Relaxed structures: P-4m2 Ga2AsP(100) [zincblende (110)] on Cmcm BaPdS2(010)

5 cells of Ga2AsP(100) on 3 of BaPdS2(010), with [001] along [001]; the film is strained by +3.9% and +0.8% in the plane and −0.8% along its normal. The learned potential PET-MAD placed the film on the substrate, for up to three pairs of terminations. DFT then relaxed up to 6 Å on each side of the interface, with the rest of the substrate held and the rest of the film rigid, and the same atoms of each slab alone.

The interface (30 As, 30 Ba, 60 Ga, 30 P, 30 Pd and 60 S atoms), relaxed in r2SCAN+rVV10:
240
Lattice="5.6048 0 0 0 20.3313 0 0 0 61.44" pbc="T T F"
Ba 1.395 3.394 6.689
Ba 1.395 10.171 6.689
Ba 1.395 16.948 6.689
S 4.201 1.616 7.022
S 4.202 5.174 7.025
S 4.201 8.393 7.022
S 4.202 11.951 7.025
S 4.201 15.17 7.022
S 4.202 18.729 7.025
Pd 2.806 0.006 8.076
Pd 5.601 0.007 8.073
Pd 2.806 6.783 8.076
Pd 5.601 6.784 8.073
Pd 2.806 13.56 8.076
Pd 5.601 13.561 8.073
S 1.401 1.62 9.144
S 1.4 5.168 9.144
S 1.401 8.397 9.144
S 1.4 11.945 9.144
S 1.401 15.174 9.144
S 1.4 18.722 9.144
Ba 4.206 3.389 9.72
Ba 4.206 10.166 9.72
Ba 4.206 16.943 9.72
Ba 1.401 0 11.847
Ba 1.401 6.777 11.847
Ba 1.401 13.554 11.847
S 4.204 1.78 12.424
S 4.204 4.997 12.424
S 4.204 8.557 12.424
S 4.204 11.775 12.424
S 4.204 15.334 12.424
S 4.204 18.552 12.424
Pd 0 3.389 13.452
Pd 2.802 3.389 13.452
Pd 0 10.166 13.452
Pd 2.802 10.166 13.452
Pd 0 16.943 13.452
Pd 2.802 16.943 13.452
S 1.401 1.78 14.48
S 1.401 4.997 14.48
S 1.401 8.557 14.48
S 1.401 11.775 14.48
S 1.401 15.334 14.48
S 1.401 18.552 14.48
Ba 4.204 0 15.057
Ba 4.204 6.777 15.057
Ba 4.204 13.554 15.057
Ba 1.401 3.389 17.18
Ba 1.401 10.166 17.18
Ba 1.401 16.943 17.18
S 4.204 1.609 17.757
S 4.204 5.168 17.757
S 4.204 8.386 17.757
S 4.204 11.945 17.757
S 4.204 15.163 17.757
S 4.204 18.722 17.757
Pd 0 0 18.785
Pd 2.802 0 18.785
Pd 0 6.777 18.785
Pd 2.802 6.777 18.785
Pd 0 13.554 18.785
Pd 2.802 13.554 18.785
S 1.401 1.609 19.813
S 1.401 5.168 19.813
S 1.401 8.386 19.813
S 1.401 11.945 19.813
S 1.401 15.163 19.813
S 1.401 18.722 19.813
Ba 4.204 3.389 20.39
Ba 4.204 10.166 20.39
Ba 4.204 16.943 20.39
Ba 1.401 0 22.514
Ba 1.401 6.777 22.514
Ba 1.401 13.554 22.514
S 4.204 1.78 23.09
S 4.204 4.997 23.09
S 4.204 8.557 23.09
S 4.204 11.775 23.09
S 4.204 15.334 23.09
S 4.204 18.552 23.09
Pd 0 3.389 24.119
Pd 2.802 3.389 24.119
Pd 0 10.166 24.119
Pd 2.802 10.166 24.119
Pd 0 16.943 24.119
Pd 2.802 16.943 24.119
S 1.401 1.78 25.147
S 1.401 4.997 25.147
S 1.401 8.557 25.147
S 1.401 11.775 25.147
S 1.401 15.334 25.147
S 1.401 18.552 25.147
Ba 4.204 0 25.723
Ba 4.204 6.777 25.723
Ba 4.204 13.554 25.723
Ba 1.397 3.388 27.777
Ba 1.461 10.1 27.879
Ba 1.462 17.005 27.879
S 4.103 1.594 28.349
S 4.1 5.175 28.348
S 4.125 8.427 28.465
S 4.3 12.001 28.466
S 4.3 15.098 28.469
S 4.129 18.673 28.462
Pd 2.722 0.045 29.466
Pd 5.507 0.05 29.467
Pd 2.719 6.722 29.467
Pd 5.504 6.717 29.469
Pd 0.115 13.549 29.563
Pd 2.912 13.548 29.605
S 1.303 1.669 30.335
S 1.299 5.099 30.337
S 1.519 11.899 30.625
S 1.519 15.196 30.627
S 1.299 8.107 30.775
S 1.303 18.989 30.772
Ba 4.331 3.382 30.929
Ba 4.563 10.224 30.956
Ba 4.565 16.878 30.955
P 3.087 1.353 33.124
P 3.084 5.402 33.125
Ga 1.78 7.429 33.089
P 3.354 13.543 33.085
Ga 1.782 19.659 33.089
Ga 1.924 11.684 33.218
Ga 1.923 15.402 33.214
P 2.903 9.507 33.341
P 2.901 17.579 33.342
Ga 1.97 3.377 33.624
As 0.176 7.45 34.977
As 0.213 11.55 35.005
As 0.214 15.535 35.003
As 0.177 19.635 34.976
Ga 4.338 1.285 35.102
As 0.09 3.377 35.092
Ga 4.337 5.468 35.102
Ga 4.401 9.504 35.116
Ga 4.401 17.581 35.115
Ga 4.389 13.543 35.155
P 2.983 1.333 37.039
Ga 1.681 3.377 37.014
P 2.984 5.42 37.039
Ga 1.661 7.456 36.964
P 3.014 9.478 37.04
Ga 1.69 11.503 36.987
P 2.991 13.543 37.048
Ga 1.689 15.583 36.986
P 3.015 17.607 37.04
Ga 1.662 19.63 36.964
Ga 4.388 1.336 38.946
As 0.2 3.374 38.947
Ga 4.388 5.403 38.946
As 0.2 7.44 38.947
Ga 4.388 9.469 38.946
As 0.2 11.506 38.947
Ga 4.388 13.535 38.946
As 0.2 15.573 38.947
Ga 4.388 17.601 38.946
As 0.2 19.639 38.947
P 3.002 1.358 40.887
Ga 1.675 3.397 40.889
P 3.002 5.424 40.887
Ga 1.675 7.463 40.889
P 3.002 9.49 40.887
Ga 1.675 11.529 40.889
P 3.002 13.557 40.887
Ga 1.675 15.596 40.889
P 3.002 17.623 40.887
Ga 1.675 19.662 40.889
Ga 4.388 1.336 42.829
As 0.2 3.374 42.83
Ga 4.388 5.403 42.829
As 0.2 7.44 42.83
Ga 4.388 9.469 42.829
As 0.2 11.506 42.83
Ga 4.388 13.535 42.829
As 0.2 15.573 42.83
Ga 4.388 17.601 42.829
As 0.2 19.639 42.83
P 3.002 1.358 44.77
Ga 1.675 3.397 44.771
P 3.002 5.424 44.77
Ga 1.675 7.463 44.771
P 3.002 9.49 44.77
Ga 1.675 11.529 44.771
P 3.002 13.557 44.77
Ga 1.675 15.596 44.771
P 3.002 17.623 44.77
Ga 1.675 19.662 44.771
Ga 4.388 1.336 46.712
As 0.2 3.374 46.712
Ga 4.388 5.403 46.712
As 0.2 7.44 46.712
Ga 4.388 9.469 46.712
As 0.2 11.506 46.712
Ga 4.388 13.535 46.712
As 0.2 15.573 46.712
Ga 4.388 17.601 46.712
As 0.2 19.639 46.712
P 3.002 1.358 48.652
Ga 1.675 3.397 48.654
P 3.002 5.424 48.652
Ga 1.675 7.463 48.654
P 3.002 9.49 48.652
Ga 1.675 11.529 48.654
P 3.002 13.557 48.652
Ga 1.675 15.596 48.654
P 3.002 17.623 48.652
Ga 1.675 19.662 48.654
Ga 4.406 1.361 50.572
As 0.231 3.394 50.618
Ga 4.406 5.427 50.572
As 0.231 7.46 50.618
Ga 4.406 9.494 50.572
As 0.231 11.527 50.618
Ga 4.406 13.56 50.572
As 0.231 15.593 50.618
Ga 4.406 17.626 50.572
As 0.231 19.659 50.618
P 3 1.363 52.513
P 3 5.43 52.513
P 3 9.496 52.513
P 3 13.562 52.513
P 3 17.628 52.513
Ga 1.674 3.397 52.634
Ga 1.674 7.463 52.634
Ga 1.674 11.529 52.634
Ga 1.674 15.595 52.634
Ga 1.674 19.662 52.634
Ga 4.804 1.363 54.016
Ga 4.804 5.429 54.016
Ga 4.804 9.495 54.016
Ga 4.804 13.562 54.016
Ga 4.804 17.628 54.016
As 0.358 3.396 54.721
As 0.358 7.462 54.721
As 0.358 11.528 54.721
As 0.358 15.595 54.721
As 0.358 19.661 54.721

The strained slab of P-4m2 Ga2AsP(100) [zincblende (110)] alone (30 As, 60 Ga and 30 P atoms), relaxed in r2SCAN+rVV10:
120
Lattice="5.6048 0 0 0 20.3313 0 0 0 35.84" pbc="T T F"
P 3.163 1.335 7.062
P 3.161 5.401 7.064
P 3.161 9.468 7.064
P 3.162 13.535 7.063
P 3.162 17.601 7.062
Ga 2.061 3.367 7.59
Ga 2.061 7.435 7.59
Ga 2.061 11.502 7.59
Ga 2.061 15.568 7.589
Ga 2.061 19.634 7.589
Ga 4.383 1.335 9.092
As 0.188 3.368 9.112
Ga 4.383 5.401 9.093
As 0.188 7.435 9.112
Ga 4.383 9.468 9.093
As 0.188 11.501 9.112
Ga 4.383 13.535 9.092
As 0.188 15.568 9.111
Ga 4.383 17.601 9.092
As 0.188 19.633 9.111
P 3.026 1.335 11.068
Ga 1.695 3.368 11.072
P 3.025 5.401 11.069
Ga 1.695 7.435 11.072
P 3.025 9.467 11.069
Ga 1.695 11.501 11.072
P 3.025 13.534 11.069
Ga 1.694 15.568 11.072
P 3.026 17.6 11.069
Ga 1.695 19.634 11.072
Ga 4.397 1.326 13.008
As 0.209 3.363 13.009
Ga 4.397 5.392 13.008
As 0.209 7.43 13.009
Ga 4.397 9.459 13.008
As 0.209 11.496 13.009
Ga 4.397 13.525 13.008
As 0.209 15.562 13.009
Ga 4.397 17.591 13.008
As 0.209 19.628 13.009
P 3.011 1.347 14.949
P 3.011 5.414 14.949
P 3.011 9.48 14.949
P 3.011 13.546 14.949
P 3.011 17.613 14.949
Ga 1.683 3.386 14.95
Ga 1.683 7.453 14.95
Ga 1.683 11.519 14.95
Ga 1.683 15.585 14.95
Ga 1.683 19.652 14.95
Ga 4.397 1.326 16.891
As 0.209 3.363 16.891
Ga 4.397 5.392 16.891
As 0.209 7.43 16.891
Ga 4.397 9.459 16.891
As 0.209 11.496 16.891
Ga 4.397 13.525 16.891
As 0.209 15.562 16.891
Ga 4.397 17.591 16.891
As 0.209 19.628 16.891
P 3.011 1.347 18.831
Ga 1.683 3.386 18.833
P 3.011 5.414 18.831
Ga 1.683 7.453 18.833
P 3.011 9.48 18.831
Ga 1.683 11.519 18.833
P 3.011 13.546 18.831
Ga 1.683 15.585 18.833
P 3.011 17.613 18.831
Ga 1.683 19.652 18.833
Ga 4.397 1.326 20.773
As 0.209 3.363 20.774
Ga 4.397 5.392 20.773
As 0.209 7.43 20.774
Ga 4.397 9.459 20.773
As 0.209 11.496 20.774
Ga 4.397 13.525 20.773
As 0.209 15.562 20.774
Ga 4.397 17.591 20.773
As 0.209 19.628 20.774
P 3.011 1.347 22.714
Ga 1.683 3.386 22.716
P 3.011 5.414 22.714
Ga 1.683 7.453 22.716
P 3.011 9.48 22.714
Ga 1.683 11.519 22.716
P 3.011 13.546 22.714
Ga 1.683 15.585 22.716
P 3.011 17.613 22.714
Ga 1.683 19.652 22.716
Ga 4.415 1.351 24.633
Ga 4.415 5.417 24.633
Ga 4.415 9.483 24.633
Ga 4.415 13.55 24.633
Ga 4.415 17.616 24.633
As 0.239 3.384 24.68
As 0.239 7.45 24.68
As 0.239 11.516 24.68
As 0.239 15.582 24.68
As 0.239 19.649 24.68
P 3.009 1.353 26.575
P 3.009 5.419 26.575
P 3.009 9.486 26.575
P 3.009 13.552 26.575
P 3.009 17.618 26.575
Ga 1.683 3.386 26.696
Ga 1.683 7.453 26.696
Ga 1.683 11.519 26.696
Ga 1.683 15.585 26.696
Ga 1.683 19.651 26.696
Ga 4.812 1.353 28.077
Ga 4.812 5.419 28.077
Ga 4.812 9.485 28.077
Ga 4.812 13.551 28.077
Ga 4.812 17.617 28.077
As 0.367 3.385 28.783
As 0.367 7.452 28.783
As 0.367 11.518 28.783
As 0.367 15.584 28.783
As 0.367 19.65 28.783

The interface (30 As, 30 Ba, 60 Ga, 30 P, 30 Pd and 60 S atoms), relaxed in r2SCAN+rVV10:
240
Lattice="5.6048 0 0 0 20.3313 0 0 0 61.44" pbc="T T F"
Ba 1.395 3.394 6.572
Ba 1.395 10.171 6.572
Ba 1.395 16.948 6.572
S 4.201 1.616 6.905
S 4.202 5.174 6.908
S 4.201 8.393 6.905
S 4.202 11.951 6.908
S 4.201 15.17 6.905
S 4.202 18.729 6.908
Pd 2.806 0.006 7.959
Pd 5.601 0.007 7.956
Pd 2.806 6.783 7.959
Pd 5.601 6.784 7.956
Pd 2.806 13.56 7.959
Pd 5.601 13.561 7.956
S 1.401 1.62 9.027
S 1.4 5.168 9.027
S 1.401 8.397 9.027
S 1.4 11.945 9.027
S 1.401 15.174 9.027
S 1.4 18.722 9.027
Ba 4.206 3.389 9.603
Ba 4.206 10.166 9.603
Ba 4.206 16.943 9.603
Ba 1.401 0 11.73
Ba 1.401 6.777 11.73
Ba 1.401 13.554 11.73
S 4.204 1.78 12.307
S 4.204 4.997 12.307
S 4.204 8.557 12.307
S 4.204 11.775 12.307
S 4.204 15.334 12.307
S 4.204 18.552 12.307
Pd 0 3.389 13.335
Pd 2.802 3.389 13.335
Pd 0 10.166 13.335
Pd 2.802 10.166 13.335
Pd 0 16.943 13.335
Pd 2.802 16.943 13.335
S 1.401 1.78 14.363
S 1.401 4.997 14.363
S 1.401 8.557 14.363
S 1.401 11.775 14.363
S 1.401 15.334 14.363
S 1.401 18.552 14.363
Ba 4.204 0 14.94
Ba 4.204 6.777 14.94
Ba 4.204 13.554 14.94
Ba 1.401 3.389 17.064
Ba 1.401 10.166 17.064
Ba 1.401 16.943 17.064
S 4.204 1.609 17.64
S 4.204 5.168 17.64
S 4.204 8.386 17.64
S 4.204 11.945 17.64
S 4.204 15.163 17.64
S 4.204 18.722 17.64
Pd 0 0 18.668
Pd 2.802 0 18.668
Pd 0 6.777 18.668
Pd 2.802 6.777 18.668
Pd 0 13.554 18.668
Pd 2.802 13.554 18.668
S 1.401 1.609 19.696
S 1.401 5.168 19.696
S 1.401 8.386 19.696
S 1.401 11.945 19.696
S 1.401 15.163 19.696
S 1.401 18.722 19.696
Ba 4.204 3.389 20.273
Ba 4.204 10.166 20.273
Ba 4.204 16.943 20.273
Ba 1.401 0 22.397
Ba 1.401 6.777 22.397
Ba 1.401 13.554 22.397
S 4.204 1.78 22.973
S 4.204 4.997 22.973
S 4.204 8.557 22.973
S 4.204 11.775 22.973
S 4.204 15.334 22.973
S 4.204 18.552 22.973
Pd 0 3.389 24.002
Pd 2.802 3.389 24.002
Pd 0 10.166 24.002
Pd 2.802 10.166 24.002
Pd 0 16.943 24.002
Pd 2.802 16.943 24.002
S 1.401 1.78 25.03
S 1.401 4.997 25.03
S 1.401 8.557 25.03
S 1.401 11.775 25.03
S 1.401 15.334 25.03
S 1.401 18.552 25.03
Ba 4.204 0 25.606
Ba 4.204 6.777 25.606
Ba 4.204 13.554 25.606
Ba 1.496 3.452 27.74
Ba 1.325 10.163 27.729
Ba 1.502 16.879 27.738
S 4.418 1.602 28.181
S 4.417 18.72 28.178
S 4.01 8.295 28.314
S 4.023 12.028 28.31
S 4.07 5.11 28.564
S 4.079 15.21 28.551
Pd 0.24 20.326 29.191
Pd 3.035 20.327 29.245
Pd 2.632 6.799 29.541
Pd 2.644 13.523 29.536
Pd 5.42 6.829 29.564
Pd 5.431 13.496 29.557
S 1.643 1.586 30.276
S 1.235 8.481 30.345
S 1.244 11.846 30.345
S 1.643 18.737 30.282
Ba 4.192 10.165 30.827
Ba 4.601 17.261 30.847
Ba 4.597 3.046 30.857
S 1.196 14.85 30.947
S 1.182 5.477 30.956
As 3.313 0.008 33.197
As 3.166 8.136 33.206
As 3.17 12.203 33.206
Ga 1.738 6.121 33.295
Ga 1.744 14.219 33.296
As 3.1 4.076 33.384
As 3.098 16.27 33.385
Ga 2.04 18.377 33.848
Ga 2.043 1.971 33.854
Ga 2 10.17 33.879
P 0.279 6.117 35.226
Ga 4.503 8.098 35.248
Ga 4.503 12.244 35.249
P 0.279 14.224 35.224
Ga 4.558 0.007 35.308
Ga 4.567 4.108 35.311
P 0.199 10.171 35.346
Ga 4.569 16.236 35.31
P 0.259 2.031 35.355
P 0.259 18.315 35.353
Ga 1.648 6.116 37.215
As 3.08 8.134 37.244
As 3.079 12.208 37.245
Ga 1.648 14.226 37.215
As 3.085 0.005 37.258
Ga 1.687 2.047 37.289
As 3.089 4.086 37.258
Ga 1.66 10.17 37.266
As 3.091 16.256 37.257
Ga 1.687 18.293 37.288
Ga 4.557 0.014 39.194
P 0.28 2.041 39.192
Ga 4.557 4.08 39.194
P 0.28 6.107 39.192
Ga 4.557 8.146 39.194
P 0.28 10.174 39.192
Ga 4.557 12.213 39.194
P 0.28 14.24 39.192
Ga 4.557 16.279 39.194
P 0.28 18.306 39.192
Ga 1.666 2.019 41.134
As 3.082 4.057 41.135
Ga 1.666 6.086 41.134
As 3.082 8.123 41.135
Ga 1.666 10.152 41.134
As 3.082 12.19 41.135
Ga 1.666 14.218 41.134
As 3.082 16.256 41.135
Ga 1.666 18.285 41.134
As 3.082 20.322 41.135
Ga 4.557 0.014 43.076
P 0.28 2.041 43.075
Ga 4.557 4.08 43.076
P 0.28 6.107 43.075
Ga 4.557 8.146 43.076
P 0.28 10.174 43.075
Ga 4.557 12.213 43.076
P 0.28 14.24 43.075
Ga 4.557 16.279 43.076
P 0.28 18.306 43.075
Ga 1.666 2.019 45.017
As 3.082 4.057 45.017
Ga 1.666 6.086 45.017
As 3.082 8.123 45.017
Ga 1.666 10.152 45.017
As 3.082 12.19 45.017
Ga 1.666 14.218 45.017
As 3.082 16.256 45.017
Ga 1.666 18.285 45.017
As 3.082 20.322 45.017
Ga 4.557 0.014 46.959
P 0.28 2.041 46.957
Ga 4.557 4.08 46.959
P 0.28 6.107 46.957
Ga 4.557 8.146 46.959
P 0.28 10.174 46.957
Ga 4.557 12.213 46.959
P 0.28 14.24 46.957
Ga 4.557 16.279 46.959
P 0.28 18.306 46.957
Ga 1.666 2.019 48.899
As 3.082 4.057 48.9
Ga 1.666 6.086 48.899
As 3.082 8.123 48.9
Ga 1.666 10.152 48.899
As 3.082 12.19 48.9
Ga 1.666 14.218 48.899
As 3.082 16.256 48.9
Ga 1.666 18.285 48.899
As 3.082 20.322 48.9
Ga 4.565 -0.001 50.835
P 0.297 2.032 50.838
Ga 4.565 4.065 50.835
P 0.297 6.098 50.838
Ga 4.565 8.132 50.835
P 0.297 10.164 50.838
Ga 4.565 12.198 50.835
P 0.297 14.231 50.838
Ga 4.565 16.264 50.835
P 0.297 18.297 50.838
As 3.067 0.001 52.794
Ga 1.66 2.035 52.82
As 3.067 4.067 52.794
Ga 1.66 6.101 52.82
As 3.067 8.133 52.794
Ga 1.66 10.168 52.82
As 3.067 12.2 52.794
Ga 1.66 14.234 52.82
As 3.067 16.266 52.794
Ga 1.66 18.3 52.82
Ga 4.927 0 54.332
Ga 4.927 4.066 54.332
Ga 4.927 8.132 54.332
Ga 4.927 12.198 54.332
Ga 4.927 16.265 54.332
P 0.434 2.034 54.85
P 0.434 6.1 54.85
P 0.434 10.166 54.85
P 0.434 14.233 54.85
P 0.434 18.299 54.85

The strained slab of P-4m2 Ga2AsP(100) [zincblende (110)] alone (30 As, 60 Ga and 30 P atoms), relaxed in r2SCAN+rVV10:
120
Lattice="5.6048 0 0 0 20.3313 0 0 0 35.84" pbc="T T F"
As 3.227 0.004 7.06
As 3.227 4.069 7.061
As 3.226 8.136 7.062
As 3.226 12.203 7.062
As 3.227 16.27 7.061
Ga 2.078 2.036 7.779
Ga 2.078 6.102 7.779
Ga 2.078 10.169 7.78
Ga 2.078 14.237 7.78
Ga 2.078 18.303 7.779
Ga 4.551 0.003 9.146
Ga 4.551 4.069 9.147
Ga 4.551 8.135 9.147
Ga 4.551 12.202 9.147
Ga 4.551 16.269 9.147
P 0.27 2.036 9.267
P 0.27 6.102 9.267
P 0.27 10.168 9.267
P 0.27 14.235 9.267
P 0.27 18.302 9.267
As 3.105 0.001 11.158
Ga 1.677 2.033 11.211
As 3.105 4.066 11.158
Ga 1.677 6.099 11.211
As 3.104 8.133 11.158
Ga 1.677 10.166 11.211
As 3.104 12.199 11.158
Ga 1.677 14.232 11.211
As 3.105 16.266 11.158
Ga 1.677 18.299 11.211
Ga 4.556 0.006 13.127
P 0.279 2.034 13.125
Ga 4.556 4.072 13.127
P 0.279 6.1 13.125
Ga 4.556 8.139 13.127
P 0.279 10.166 13.125
Ga 4.556 12.205 13.127
P 0.279 14.232 13.125
Ga 4.556 16.271 13.127
P 0.279 18.299 13.125
Ga 1.664 2.012 15.067
As 3.081 4.049 15.068
Ga 1.664 6.078 15.067
As 3.081 8.116 15.068
Ga 1.664 10.145 15.067
As 3.081 12.182 15.068
Ga 1.664 14.211 15.067
As 3.081 16.248 15.068
Ga 1.664 18.277 15.067
As 3.081 20.314 15.068
Ga 4.556 0.006 17.01
P 0.279 2.034 17.008
Ga 4.556 4.072 17.01
P 0.279 6.1 17.008
Ga 4.556 8.139 17.01
P 0.279 10.166 17.008
Ga 4.556 12.205 17.01
P 0.279 14.232 17.008
Ga 4.556 16.271 17.01
P 0.279 18.299 17.008
Ga 1.664 2.012 18.95
As 3.081 4.049 18.951
Ga 1.664 6.078 18.95
As 3.081 8.116 18.951
Ga 1.664 10.145 18.95
As 3.081 12.182 18.951
Ga 1.664 14.211 18.95
As 3.081 16.248 18.951
Ga 1.664 18.277 18.95
As 3.081 20.314 18.951
Ga 4.556 0.006 20.892
P 0.279 2.034 20.891
Ga 4.556 4.072 20.892
P 0.279 6.1 20.891
Ga 4.556 8.139 20.892
P 0.279 10.166 20.891
Ga 4.556 12.205 20.892
P 0.279 14.232 20.891
Ga 4.556 16.271 20.892
P 0.279 18.299 20.891
Ga 1.664 2.012 22.833
As 3.081 4.049 22.833
Ga 1.664 6.078 22.833
As 3.081 8.116 22.833
Ga 1.664 10.145 22.833
As 3.081 12.182 22.833
Ga 1.664 14.211 22.833
As 3.081 16.248 22.833
Ga 1.664 18.277 22.833
As 3.081 20.314 22.833
P 0.296 2.024 24.772
Ga 4.564 4.058 24.769
P 0.296 6.091 24.772
Ga 4.564 8.124 24.769
P 0.296 10.157 24.772
Ga 4.564 12.19 24.769
P 0.296 14.223 24.772
Ga 4.564 16.257 24.769
P 0.296 18.289 24.772
Ga 4.564 20.323 24.769
As 3.066 4.06 26.728
As 3.066 8.126 26.728
As 3.066 12.192 26.728
As 3.066 16.258 26.728
As 3.066 20.325 26.728
Ga 1.659 2.027 26.753
Ga 1.659 6.094 26.753
Ga 1.659 10.16 26.753
Ga 1.659 14.226 26.753
Ga 1.659 18.293 26.753
Ga 4.926 4.059 28.265
Ga 4.926 8.125 28.265
Ga 4.926 12.191 28.265
Ga 4.926 16.257 28.265
Ga 4.926 20.323 28.265
P 0.433 2.026 28.784
P 0.433 6.093 28.784
P 0.433 10.159 28.784
P 0.433 14.225 28.784
P 0.433 18.291 28.784
